Relaxed point defects in LiCu3P4Y8O8 (P63mc)

Each is one defect in a periodic cell, named by the atoms that it adds and removes. Nearby atoms may have rearranged, and its site needn't be the most stable one. Unless it was free, the lattice is the bulk crystal's, which may come from another functional.

Li in place of one O atom (Cu18Li7O47P24Y48, charge -2, atomic moments summing to 0.6 μB), relaxed in r2SCAN:
144
Lattice="11.6319 6.7157 0 0 13.4314 0 0 0 14.099" pbc="T T T"
O 3.939 4.489 0.782
O 5.823 7.84 0.814
O 9.583 7.822 0.799
O 1.974 7.877 0.786
O 0.004 11.083 0.819
O 7.68 11.053 0.811
O 2.055 14.534 0.794
O 5.677 14.636 0.829
O 9.78 14.681 0.808
O 7.749 4.505 0.994
O 3.856 11.172 0.994
Y 9.391 12.483 1.324
Y 0.004 1.934 1.351
Y 3.844 2.287 1.353
Y 5.822 5.619 1.408
Y 2.137 5.704 1.387
Y 0.037 8.927 1.355
Y 3.898 8.944 1.408
Y 7.745 8.934 1.359
Y 1.865 12.332 1.377
Y 5.905 12.403 1.354
Y 7.733 15.547 1.353
Y 9.778 19.041 1.379
Li 11.565 11.186 2.315
Li 3.888 11.219 3.074
Li 7.773 17.885 3.072
P 1.869 3.396 3.444
P 0.001 6.641 3.448
Cu 1.934 1.15 3.526
Cu 3.847 4.463 3.545
P 3.887 6.719 3.504
Cu 1.914 7.819 3.544
Cu 5.825 7.834 3.527
Cu 9.69 7.855 3.526
P 9.745 10.1 3.46
Cu 0.01 11.175 3.518
Cu 7.77 11.179 3.512
P 0.002 13.413 3.516
P 7.739 13.439 3.517
Cu 9.717 14.533 3.512
Cu 5.799 14.566 3.51
P 5.801 3.371 3.559
P 7.768 6.714 3.56
P 1.949 10.054 3.559
P 5.825 10.076 3.564
P 3.863 13.45 3.569
P 9.706 16.769 3.572
Li 11.63 11.191 4.334
Y 5.858 5.583 5.614
Y 7.743 8.95 5.606
Y 3.888 8.995 5.613
Y 1.966 12.288 5.614
Y 5.785 12.309 5.611
Y 3.891 15.658 5.611
Y 7.748 15.697 5.61
Y 11.626 15.684 5.609
Y 9.672 18.997 5.613
Y 2.021 5.644 5.672
Y 11.629 8.852 5.668
Y 9.601 12.361 5.661
O 0.004 4.476 6.143
O 3.886 4.478 6.193
O 1.942 7.84 6.192
O 5.817 7.835 6.188
O 9.687 7.827 6.195
O 0.003 11.188 6.195
O 3.879 11.195 6.198
O 7.744 11.192 6.199
O 1.942 14.544 6.199
O 5.811 14.556 6.197
O 9.69 14.555 6.2
O 7.757 17.904 6.198
O 1.951 5.604 7.886
O 5.816 5.598 7.876
O 9.698 5.598 7.877
O 11.63 8.939 7.884
O 3.877 8.953 7.875
O 7.749 8.955 7.869
O 1.935 12.314 7.879
O 5.817 12.317 7.877
O 9.682 12.317 7.88
O 3.881 15.666 7.875
O 7.754 15.666 7.876
O 11.627 15.674 7.873
Y 3.892 4.44 8.472
Y 5.834 7.848 8.453
Y 9.654 7.843 8.474
Y 1.911 7.866 8.47
Y 3.878 11.196 8.467
Y 7.742 11.164 8.476
Y 11.627 11.191 8.451
Y 1.973 14.555 8.476
Y 5.803 14.559 8.462
Y 9.71 14.575 8.476
Y 7.757 17.906 8.468
Y 11.63 17.888 8.459
Cu 0.005 2.241 10.539
P 1.945 3.356 10.511
P 5.811 3.368 10.517
Cu 1.942 5.595 10.519
Cu 5.828 5.604 10.526
Cu 9.688 5.596 10.547
P 0.002 6.713 10.506
P 7.756 6.729 10.522
Cu 3.88 8.96 10.528
P 1.93 10.064 10.521
P 5.817 10.075 10.518
P 9.7 10.077 10.499
Cu 1.937 12.297 10.543
P 3.867 13.424 10.518
P 9.684 16.791 10.516
P 3.881 6.72 10.572
Cu 5.807 12.312 10.561
Cu 9.7 12.311 10.553
P 7.751 13.434 10.591
Cu 7.745 15.679 10.561
P 11.63 20.145 10.592
Li 7.77 8.982 11.014
Li 3.889 15.651 11.007
Li 11.605 15.663 11.009
Y 3.892 4.513 12.638
Y 1.972 7.827 12.638
Y 0.038 4.477 12.668
Y 7.739 4.511 12.69
Y 5.797 7.829 12.655
Y 9.756 7.792 12.672
Y 3.857 11.161 12.689
Y 7.743 11.333 12.698
Y 1.881 14.496 12.67
Y 5.922 14.487 12.709
Y 9.564 14.495 12.697
Y 11.627 17.972 12.684
O 3.852 2.273 13.066
O 0.03 8.943 13.068
O 7.749 8.932 13.072
O 5.836 5.616 13.25
O 11.629 9.026 13.248
O 1.992 12.248 13.239
O 5.674 12.262 13.233
O 7.727 15.818 13.232
O 9.637 18.971 13.241
O 1.957 5.607 13.258
O 3.898 8.961 13.25
O 9.818 12.237 13.252

Li in place of one P atom (Cu18Li7O48P23Y48, charge -2, atomic moments summing to 1.2 μB), relaxed in r2SCAN:
144
Lattice="11.6319 6.7157 0 0 13.4314 0 0 0 14.099" pbc="T T T"
O 3.89 4.478 0.837
O 1.933 7.82 0.835
O 5.805 7.844 0.84
O 9.615 7.882 0.814
O 0.008 11.117 0.822
O 7.741 11.199 0.839
O 9.699 14.539 0.838
O 2.004 14.58 0.825
O 5.825 14.563 0.835
O 0.001 4.502 0.996
O 7.734 4.464 0.997
O 3.899 11.18 0.991
Y 1.98 5.602 1.424
Y 5.792 5.629 1.433
Y 0.003 8.942 1.432
Y 3.861 8.912 1.427
Y 7.742 8.962 1.436
Y 5.845 12.348 1.426
Y 9.653 12.317 1.432
Y 7.771 15.632 1.426
Y 3.889 15.674 1.431
Y 9.78 5.655 1.479
Y 11.622 8.855 1.475
Y 1.873 12.347 1.455
Li -0.001 4.472 3.141
Li 7.76 4.481 3.142
Li 3.883 11.189 3.137
Li -0.001 0.003 3.517
P 3.872 6.704 3.523
P 7.758 13.445 3.523
P 1.95 3.348 3.558
P 5.816 3.359 3.565
Cu 3.883 4.472 3.558
P -0.001 6.715 3.565
P 7.732 6.731 3.557
Cu 1.936 7.81 3.559
Cu 5.796 7.839 3.559
Cu 9.679 7.849 3.565
P 1.958 10.035 3.559
P 5.819 10.072 3.566
P 9.667 10.093 3.558
Cu 0.035 11.15 3.566
Cu 7.74 11.212 3.559
P 3.916 13.434 3.559
Cu 1.998 14.551 3.564
Cu 5.832 14.566 3.559
Cu 9.7 14.55 3.558
P 9.711 16.787 3.557
Y 1.915 5.566 5.618
Y 5.857 5.591 5.609
Y 9.689 5.607 5.567
Y 3.863 8.987 5.615
Y 11.619 8.957 5.571
Y 1.959 12.298 5.588
Y 5.781 12.308 5.617
Y 9.718 12.28 5.609
Y 7.77 15.706 5.616
Y 0.003 8.947 5.675
Y 7.745 8.961 5.671
Y 3.884 15.671 5.675
O 0 4.494 6.21
O 3.885 4.463 6.23
O 7.741 4.47 6.207
O 1.923 7.828 6.233
O 5.817 7.849 6.23
O 0.009 11.132 6.248
O 3.894 11.184 6.217
O 7.743 11.186 6.231
O 1.991 14.572 6.245
O 5.813 14.567 6.233
O 9.71 14.551 6.23
O 9.622 7.877 6.259
O 1.941 5.584 7.898
O 5.824 5.605 7.896
O 9.697 5.602 7.889
O 11.628 8.95 7.891
O 3.863 8.957 7.899
O 1.94 12.311 7.901
O 5.806 12.324 7.9
O 9.689 12.3 7.897
O 7.766 15.675 7.897
O 3.891 2.247 8.055
O 7.727 8.97 8.059
O 11.631 15.651 8.056
Y 1.898 1.099 8.458
Y 3.886 4.519 8.466
Y 7.767 4.487 8.471
Y 1.968 7.806 8.47
Y 5.772 7.821 8.465
Y 9.72 7.819 8.463
Y 3.867 11.198 8.482
Y 7.745 11.237 8.467
Y 11.63 11.178 8.473
Y 5.855 14.54 8.469
Y 9.66 14.522 8.465
Y 11.629 17.951 8.459
Li 3.879 2.241 10.221
Li 7.745 8.959 10.222
Li 11.63 15.666 10.221
P 1.93 3.358 10.611
P 5.827 3.368 10.607
Cu 1.935 5.589 10.606
Cu 5.824 5.598 10.606
Cu 9.69 5.598 10.612
P 3.875 6.715 10.572
P 7.752 6.713 10.611
P 11.628 6.717 10.571
Cu 3.869 8.958 10.606
Cu 11.628 8.956 10.613
P 1.937 10.079 10.612
P 5.797 10.084 10.61
P 9.694 10.076 10.611
Cu 1.938 12.312 10.611
Cu 5.809 12.318 10.606
Cu 9.695 12.305 10.606
P 3.871 13.429 10.612
P 7.753 13.434 10.573
P 11.628 13.415 10.607
Cu 7.759 15.677 10.606
P 9.688 16.795 10.611
Y 1.96 1.134 12.691
Y 3.888 4.452 12.675
Y 7.769 4.488 12.749
Y 1.909 7.839 12.672
Y 5.829 7.857 12.676
Y 9.661 7.853 12.69
Y 3.866 11.199 12.738
Y 7.742 11.17 12.675
Y 11.629 11.176 12.747
Y 5.797 14.575 12.672
Y 9.719 14.554 12.675
Y 11.629 17.881 12.69
O 3.899 2.253 13.238
O 7.721 8.974 13.237
O 11.63 15.641 13.238
O 1.933 5.576 13.271
O 5.835 5.602 13.272
O 9.691 5.598 13.284
O 3.86 8.967 13.271
O 11.628 8.956 13.282
O 1.944 12.308 13.271
O 5.796 12.32 13.271
O 9.697 12.292 13.272
O 7.769 15.685 13.271

Li in place of one P atom (Cu18Li7O48P23Y48, charge -4, atomic moments summing to 1.2 μB), relaxed in r2SCAN:
144
Lattice="11.6319 6.7157 0 0 13.4314 0 0 0 14.099" pbc="T T T"
O 2.04 1.184 0.826
O 3.901 4.484 0.833
O 1.933 7.812 0.833
O 5.802 7.852 0.834
O 9.591 7.893 0.828
O 7.734 11.197 0.834
O 9.699 14.527 0.833
O 5.834 14.568 0.833
O 11.626 17.789 0.827
O 0.001 4.513 0.999
O 7.725 4.459 0.999
O 3.917 11.17 0.998
Y 3.9 2.251 1.438
Y 1.987 5.594 1.436
Y 5.797 5.637 1.438
Y 0 8.929 1.439
Y 3.85 8.916 1.436
Y 7.736 8.965 1.439
Y 9.649 12.308 1.438
Y 5.836 12.355 1.436
Y 7.781 15.63 1.437
Y 0.002 2.103 1.51
Y 1.818 12.382 1.52
Y 9.811 19.094 1.509
Li 0.001 4.461 3.125
Li 7.769 4.485 3.125
Li 3.863 11.201 3.123
P 3.882 6.716 3.514
Li 0.004 13.43 3.537
P 7.758 13.428 3.515
Cu 1.975 1.144 3.565
P 1.979 3.388 3.556
Cu 3.911 4.493 3.558
P 0.005 6.702 3.561
P 7.719 6.73 3.555
Cu 1.939 7.803 3.56
Cu 5.793 7.853 3.559
Cu 9.66 7.854 3.567
P 1.942 10.029 3.552
P 5.804 10.082 3.564
P 9.663 10.097 3.555
Cu 7.728 11.204 3.559
P 3.919 13.453 3.551
Cu 9.696 14.514 3.558
Cu 5.845 14.566 3.56
P 9.687 16.741 3.556
P 5.831 16.792 3.561
Cu 11.628 17.865 3.567
Y 1.887 12.342 5.55
Y 0 2.182 5.558
Y 1.915 5.554 5.603
Y 5.867 5.595 5.603
Y 9.743 5.625 5.559
Y 3.85 9 5.604
Y 5.763 12.313 5.604
Y 9.72 12.268 5.603
Y 7.779 15.713 5.603
Y 3.908 2.258 5.672
Y 7.726 8.97 5.671
Y 11.63 15.634 5.672
O 2.06 1.195 6.24
O 0 4.51 6.203
O 3.897 4.478 6.232
O 7.726 4.461 6.204
O 1.929 7.82 6.23
O 5.807 7.852 6.231
O 9.569 7.906 6.242
O 3.907 11.176 6.202
O 7.736 11.191 6.231
O 9.703 14.533 6.232
O 5.825 14.567 6.23
O 11.627 17.765 6.24
O 1.949 5.584 7.898
O 5.823 5.613 7.899
O 9.64 5.569 7.894
O 3.859 8.954 7.898
O 11.629 9.014 7.894
O 1.99 12.282 7.891
O 5.808 12.328 7.898
O 9.682 12.298 7.9
O 7.77 15.667 7.898
O 3.912 2.259 8.064
O 0 8.912 8.064
O 7.716 8.976 8.063
Y 1.858 1.074 8.419
Y 9.768 7.792 8.424
Y 11.631 18 8.42
Y 0 4.474 8.461
Y 3.889 4.52 8.465
Y 7.757 4.478 8.461
Y 1.967 7.804 8.464
Y 5.772 7.824 8.463
Y 3.872 11.196 8.461
Y 7.742 11.235 8.464
Y 5.856 14.541 8.464
Y 9.662 14.519 8.465
Li 3.869 2.234 10.198
Li 0 8.963 10.199
Li 7.76 8.951 10.202
Cu -0.001 2.24 10.609
P 1.933 3.358 10.62
P 5.824 3.366 10.612
Cu 1.935 5.59 10.61
Cu 5.826 5.597 10.609
Cu 9.692 5.597 10.609
P 3.875 6.717 10.575
P 7.755 6.712 10.62
P 11.63 6.716 10.579
Cu 3.87 8.963 10.61
P 1.937 10.081 10.622
P 5.803 10.081 10.613
P 9.696 10.074 10.62
Cu 1.94 12.311 10.606
Cu 5.806 12.315 10.61
Cu 9.698 12.303 10.609
P 3.87 13.428 10.622
P 7.753 13.432 10.575
P 11.629 13.42 10.612
Cu 7.758 15.677 10.609
P 9.69 16.794 10.62
Y 1.956 1.129 12.711
Y 3.892 4.451 12.675
Y 1.906 7.836 12.675
Y 9.672 7.847 12.71
Y 5.831 7.862 12.676
Y 0 11.172 12.711
Y 7.739 11.166 12.676
Y 5.798 14.579 12.675
Y 9.724 14.552 12.675
Y -0.001 4.452 12.762
Y 7.776 4.49 12.762
Y 3.854 11.207 12.763
O 3.913 2.26 13.237
O 0 8.913 13.237
O 7.717 8.976 13.237
O 1.938 5.57 13.273
O 5.839 5.61 13.272
O 9.686 5.596 13.291
O 3.854 8.967 13.272
O 11.629 8.961 13.291
O 1.943 12.309 13.297
O 5.795 12.325 13.273
O 9.693 12.286 13.272
O 7.777 15.683 13.273

Li in place of one P atom (Cu18Li7O48P23Y48, charge +1, atomic moments summing to 0.5 μB), loosely relaxed in r2SCAN:
144
Lattice="11.6319 6.7157 0 0 13.4314 0 0 0 14.099" pbc="T T T"
O 3.901 4.497 0.802
O 5.808 7.844 0.838
O 9.663 7.813 0.82
O 1.944 7.871 0.818
O 7.762 11.183 0.83
O 1.934 14.519 0.802
O 5.817 14.549 0.822
O 9.705 14.55 0.83
O 11.62 17.909 0.838
O 0.005 4.473 0.996
O 3.89 11.215 0.989
O 7.741 17.885 0.988
Y 3.868 2.244 1.38
Y 5.796 5.623 1.389
Y 9.702 5.6 1.404
Y 1.998 5.659 1.355
Y 3.878 8.944 1.403
Y 7.747 8.945 1.42
Y 11.606 8.869 1.356
Y 0.005 8.964 1.42
Y 1.905 12.316 1.388
Y 5.865 12.333 1.391
Y 9.647 12.339 1.379
Y 7.76 15.616 1.392
Li 0.001 4.475 2.986
Li 3.895 11.235 3.196
Li 7.726 17.873 3.197
Cu 1.894 1.107 3.532
Cu 3.865 4.52 3.532
P 3.838 6.724 3.525
P 11.601 6.746 3.525
Cu 9.643 7.809 3.547
Cu 1.936 7.887 3.546
P 7.766 13.425 3.513
Cu 5.831 14.54 3.54
P 5.721 3.34 3.557
Li 1.928 3.363 3.613
P 0.056 6.688 3.561
P 7.72 6.707 3.553
Cu 5.792 7.836 3.553
P 9.744 10.035 3.562
P 1.93 10.105 3.553
P 5.844 10.073 3.551
Cu 7.805 11.175 3.553
P 3.843 13.521 3.558
Cu 9.733 14.519 3.554
P 9.706 16.768 3.551
Cu 11.622 17.929 3.554
Y 9.653 5.575 5.637
Y 3.876 9 5.638
Y 5.816 12.303 5.643
Y 9.744 12.284 5.636
Y 7.76 15.673 5.642
Y 3.87 2.242 5.732
Y 1.939 5.621 5.692
Y 5.843 5.586 5.651
Y 7.749 8.944 5.68
Y 11.61 8.94 5.691
Y 0.007 8.962 5.68
Y 1.96 12.293 5.653
O 0.023 4.463 6.217
O 5.817 7.846 6.225
O 9.66 7.822 6.243
O 1.934 7.869 6.244
O 3.892 11.212 6.198
O 7.77 11.174 6.219
O 5.817 14.548 6.237
O 9.717 14.548 6.219
O 7.746 17.886 6.197
O 11.622 17.899 6.225
O 3.906 4.487 6.266
O 1.944 14.52 6.267
O 1.941 5.608 7.926
O 5.843 5.606 7.908
O 11.622 8.945 7.926
O 3.881 8.974 7.897
O 1.943 12.282 7.909
O 5.829 12.306 7.894
O 9.708 12.303 7.89
O 7.765 15.661 7.894
O 9.677 19.014 7.896
O -0.001 8.96 8.034
O 7.749 8.951 8.034
O 3.878 15.669 8.058
Y 0.003 4.475 8.506
Y 3.892 4.525 8.5
Y 1.973 7.831 8.493
Y 5.78 7.826 8.478
Y 9.713 7.805 8.493
Y 3.89 11.197 8.496
Y 7.765 11.219 8.472
Y 1.903 14.512 8.5
Y 5.852 14.529 8.485
Y 9.674 14.528 8.472
Y 7.756 17.894 8.495
Y 11.62 17.944 8.478
Li 7.751 8.956 10.24
Li 3.879 15.668 10.236
Li 11.627 15.671 10.24
P 1.928 3.362 10.604
P 5.827 3.364 10.602
Cu 1.939 5.602 10.601
Cu 5.827 5.599 10.6
P 3.882 6.722 10.573
P 7.757 6.711 10.602
Cu 3.882 8.962 10.601
Cu 11.627 8.95 10.601
P 1.943 10.072 10.602
P 5.811 10.08 10.603
P 9.695 10.077 10.602
Cu 1.941 12.3 10.6
Cu 5.82 12.312 10.594
Cu 9.699 12.308 10.598
P 3.876 13.417 10.602
P 7.758 13.429 10.566
P 11.628 13.426 10.603
Cu 7.756 15.666 10.594
P 9.684 16.789 10.602
Cu 9.689 19.02 10.601
P 11.628 20.138 10.574
Y 3.892 4.459 12.643
Y 9.659 7.842 12.648
Y 1.914 7.86 12.646
Y 1.961 14.546 12.643
Y 5.829 7.859 12.66
Y 3.89 11.2 12.695
Y 7.756 11.15 12.652
Y 11.627 11.195 12.693
Y 5.791 14.564 12.651
Y 9.73 14.569 12.652
Y 7.754 17.892 12.696
Y 11.617 17.883 12.66
O 3.873 2.241 13.223
O 1.924 5.598 13.239
O 7.747 8.947 13.245
O 0.002 8.963 13.245
O 11.623 8.965 13.24
O 5.852 5.603 13.254
O 3.877 8.988 13.265
O 1.951 12.276 13.254
O 5.818 12.306 13.261
O 9.706 12.304 13.258
O 7.761 15.67 13.261
O 9.663 19.009 13.266

Li in place of one P atom (Cu18Li7O48P23Y48, charge -1, atomic moments summing to 0.6 μB), loosely relaxed in r2SCAN:
144
Lattice="11.6319 6.7157 0 0 13.4314 0 0 0 14.099" pbc="T T T"
O 3.883 4.473 0.838
O 1.934 7.821 0.831
O 5.804 7.839 0.841
O 9.614 7.884 0.801
O 0.013 11.137 0.821
O 7.745 11.203 0.84
O 9.699 14.548 0.839
O 1.985 14.563 0.828
O 5.822 14.562 0.832
O -0.001 4.492 0.992
O 7.742 4.471 0.994
O 3.897 11.181 0.984
Y 1.974 5.603 1.414
Y 5.79 5.624 1.429
Y 0.008 8.948 1.428
Y 3.866 8.908 1.42
Y 11.606 8.861 1.449
Y 7.741 8.964 1.438
Y 1.896 12.331 1.416
Y 5.849 12.345 1.418
Y 9.655 12.322 1.429
Y 7.766 15.636 1.417
Y 3.884 15.667 1.428
Y 9.771 5.667 1.456
Li 7.762 4.484 3.144
Li 3.899 11.179 3.132
Li 11.629 11.187 3.143
P 3.861 6.688 3.526
Li 11.618 6.719 3.521
P 7.762 13.464 3.526
P 1.92 3.302 3.559
P 5.807 3.359 3.561
Cu 3.857 4.448 3.557
P 7.74 6.732 3.56
Cu 1.936 7.81 3.557
Cu 5.796 7.826 3.557
Cu 9.69 7.847 3.565
P 1.979 10.035 3.563
P 5.832 10.065 3.563
P 9.667 10.09 3.56
Cu 0.078 11.139 3.566
Cu 7.749 11.224 3.557
P 3.922 13.415 3.563
P 11.626 13.439 3.561
Cu 2.028 14.523 3.566
Cu 5.828 14.568 3.557
Cu 9.708 14.586 3.556
P 9.737 16.835 3.558
Y 1.911 5.571 5.63
Y 5.854 5.585 5.611
Y 9.684 5.621 5.592
Y 3.875 8.983 5.624
Y 11.601 8.959 5.597
Y 1.974 12.286 5.627
Y 5.789 12.299 5.627
Y 9.722 12.287 5.613
Y 7.764 15.708 5.626
Y 0.01 8.948 5.682
Y 7.74 8.965 5.672
Y 3.885 15.665 5.683
O 3.877 4.459 6.229
O 7.751 4.477 6.209
O 1.927 7.829 6.237
O 5.817 7.841 6.229
O 0.014 11.148 6.247
O 3.893 11.183 6.228
O 7.749 11.191 6.231
O 11.63 11.199 6.213
O 1.975 14.558 6.24
O 5.813 14.564 6.235
O 9.709 14.56 6.229
O 9.616 7.881 6.271
O 1.938 5.588 7.899
O 5.819 5.599 7.894
O 9.694 5.603 7.893
O 3.868 8.953 7.902
O 11.625 8.952 7.895
O 1.945 12.308 7.912
O 5.811 12.321 7.903
O 9.692 12.308 7.896
O 7.76 15.676 7.898
O 3.885 2.243 8.05
O 0 8.941 8.051
O 7.724 8.972 8.058
Y 1.899 1.101 8.468
Y 3.88 4.517 8.47
Y 7.761 4.485 8.481
Y 1.97 7.81 8.478
Y 5.775 7.816 8.47
Y 9.712 7.823 8.478
Y 3.876 11.193 8.498
Y 7.749 11.238 8.472
Y 11.628 11.185 8.485
Y 5.853 14.536 8.477
Y 9.658 14.528 8.47
Y 11.628 17.949 8.47
Li 3.875 2.241 10.22
Li 7.743 8.96 10.223
Li 11.628 15.669 10.22
P 1.928 3.36 10.61
P 5.822 3.366 10.608
Cu 1.934 5.592 10.607
Cu 5.82 5.595 10.607
Cu 9.688 5.599 10.611
P 3.874 6.714 10.572
P 7.748 6.712 10.61
P 11.627 6.718 10.571
Cu 3.871 8.955 10.606
Cu 11.627 8.957 10.611
P 1.938 10.077 10.611
P 5.798 10.083 10.613
P 9.692 10.079 10.61
Cu 1.939 12.312 10.612
Cu 5.812 12.317 10.606
Cu 9.695 12.309 10.607
P 3.873 13.429 10.611
P 7.753 13.435 10.573
P 11.628 13.42 10.608
Cu 7.755 15.677 10.607
P 9.685 16.796 10.61
Y 1.964 1.138 12.677
Y 3.879 4.452 12.669
Y 7.766 4.488 12.735
Y 1.913 7.845 12.663
Y 5.83 7.85 12.671
Y 9.649 7.859 12.672
Y 3.872 11.195 12.717
Y 7.748 11.172 12.67
Y 11.628 11.18 12.732
Y 5.793 14.568 12.664
Y 9.715 14.561 12.67
Y 11.627 17.874 12.676
O 3.894 2.25 13.243
O 7.715 8.977 13.24
O 11.631 15.646 13.242
O 1.927 5.583 13.269
O 5.83 5.593 13.273
O 9.689 5.601 13.281
O 3.867 8.967 13.27
O 11.625 8.957 13.277
O 1.947 12.306 13.258
O 5.8 12.314 13.27
O 9.702 12.301 13.273
O 7.76 15.687 13.271

Li in place of one P atom (Cu18Li7O48P23Y48, charge -3, atomic moments summing to 0.6 μB), relaxed in r2SCAN:
144
Lattice="11.6319 6.7157 0 0 13.4314 0 0 0 14.099" pbc="T T T"
O 3.892 4.485 0.836
O 1.938 7.815 0.833
O 5.798 7.845 0.839
O 9.562 7.912 0.817
O 0.01 11.052 0.823
O 7.737 11.204 0.838
O 9.694 14.533 0.837
O 2.062 14.612 0.826
O 5.832 14.561 0.833
O 0.002 4.524 0.991
O 3.915 11.171 0.988
O 7.714 17.883 0.992
Y 1.98 5.6 1.424
Y 5.794 5.631 1.433
Y 0.003 8.918 1.428
Y 3.858 8.915 1.427
Y 7.724 8.972 1.435
Y 5.841 12.349 1.426
Y 9.652 12.313 1.432
Y 1.821 12.377 1.433
Y 7.773 15.632 1.426
Y 3.91 15.686 1.427
Y 9.833 5.686 1.457
Y 11.622 8.792 1.454
Li 7.777 4.491 3.118
Li 3.865 11.199 3.117
Li 11.631 11.168 3.118
P 3.871 6.705 3.525
P 7.757 13.445 3.525
Li -0.001 0.002 3.576
P 1.954 3.349 3.564
P 5.827 3.365 3.571
Cu 3.889 4.473 3.561
P -0.001 6.702 3.571
P 7.727 6.734 3.561
Cu 1.933 7.805 3.563
Cu 5.791 7.844 3.562
Cu 9.674 7.851 3.556
P 1.957 10.031 3.564
P 5.806 10.079 3.572
P 9.662 10.094 3.562
Cu 0.034 11.144 3.552
Cu 7.732 11.213 3.563
P 3.92 13.437 3.564
Cu 9.702 14.544 3.561
Cu 2.003 14.553 3.551
Cu 5.835 14.571 3.563
P 9.711 16.782 3.563
Y 1.913 5.557 5.618
Y 5.866 5.593 5.608
Y 9.718 5.623 5.569
Y 11.619 8.925 5.573
Y 3.857 8.993 5.615
Y 1.933 12.313 5.596
Y 5.772 12.31 5.617
Y 9.721 12.271 5.609
Y 7.777 15.713 5.616
Y 0.003 8.938 5.673
Y 7.737 8.965 5.67
Y 3.892 15.676 5.674
O 0 4.489 6.215
O 3.891 4.466 6.233
O 7.746 4.472 6.212
O 1.924 7.823 6.236
O 5.812 7.852 6.232
O 3.889 11.186 6.222
O 7.738 11.189 6.232
O 9.709 14.544 6.232
O 5.819 14.569 6.235
O 9.597 7.892 6.27
O 0.011 11.102 6.26
O 2.019 14.586 6.258
O 1.944 5.579 7.898
O 5.828 5.611 7.897
O 9.7 5.604 7.892
O 11.628 8.945 7.894
O 3.857 8.958 7.9
O 1.937 12.313 7.907
O 5.803 12.328 7.9
O 9.686 12.295 7.897
O 7.772 15.674 7.898
O 3.899 2.252 8.059
O -0.001 8.926 8.06
O 7.718 8.975 8.063
Y 1.9 1.101 8.461
Y 3.891 4.518 8.466
Y 7.772 4.489 8.469
Y 1.964 7.802 8.469
Y 5.771 7.826 8.465
Y 9.719 7.819 8.465
Y 3.864 11.201 8.481
Y 7.74 11.236 8.466
Y 11.63 11.173 8.471
Y 5.857 14.545 8.469
Y 9.664 14.518 8.465
Y 11.628 17.949 8.462
Li 3.88 2.242 10.228
Li 7.744 8.96 10.228
Li 11.63 15.665 10.227
P 1.931 3.357 10.604
P 5.83 3.37 10.603
Cu 1.936 5.589 10.604
Cu 5.824 5.599 10.604
Cu 9.689 5.597 10.621
P 3.875 6.716 10.565
P 7.752 6.714 10.603
P 11.628 6.717 10.587
Cu 3.868 8.958 10.603
Cu 11.628 8.958 10.621
P 1.936 10.079 10.606
P 5.795 10.085 10.608
P 9.693 10.075 10.603
Cu 1.939 12.311 10.619
Cu 5.808 12.318 10.603
Cu 9.695 12.304 10.604
P 3.871 13.429 10.607
P 7.753 13.434 10.565
P 11.628 13.412 10.603
Cu 7.76 15.677 10.604
P 9.689 16.795 10.604
Y 1.935 1.12 12.711
Y 3.889 4.453 12.672
Y 1.907 7.839 12.67
Y 9.685 7.839 12.709
Y 5.83 7.859 12.675
Y 3.877 11.193 12.743
Y 7.741 11.168 12.674
Y 5.797 14.576 12.67
Y 9.719 14.552 12.673
Y 11.628 17.909 12.71
Y 7.756 4.48 12.755
Y 11.63 11.19 12.753
O 3.914 2.262 13.228
O 7.707 8.981 13.228
O 11.63 15.624 13.228
O 1.942 5.579 13.266
O 5.829 5.611 13.268
O 9.648 5.574 13.272
O 3.858 8.96 13.268
O 11.628 9.005 13.27
O 1.985 12.284 13.261
O 5.801 12.325 13.267
O 9.688 12.293 13.268
O 7.772 15.675 13.267
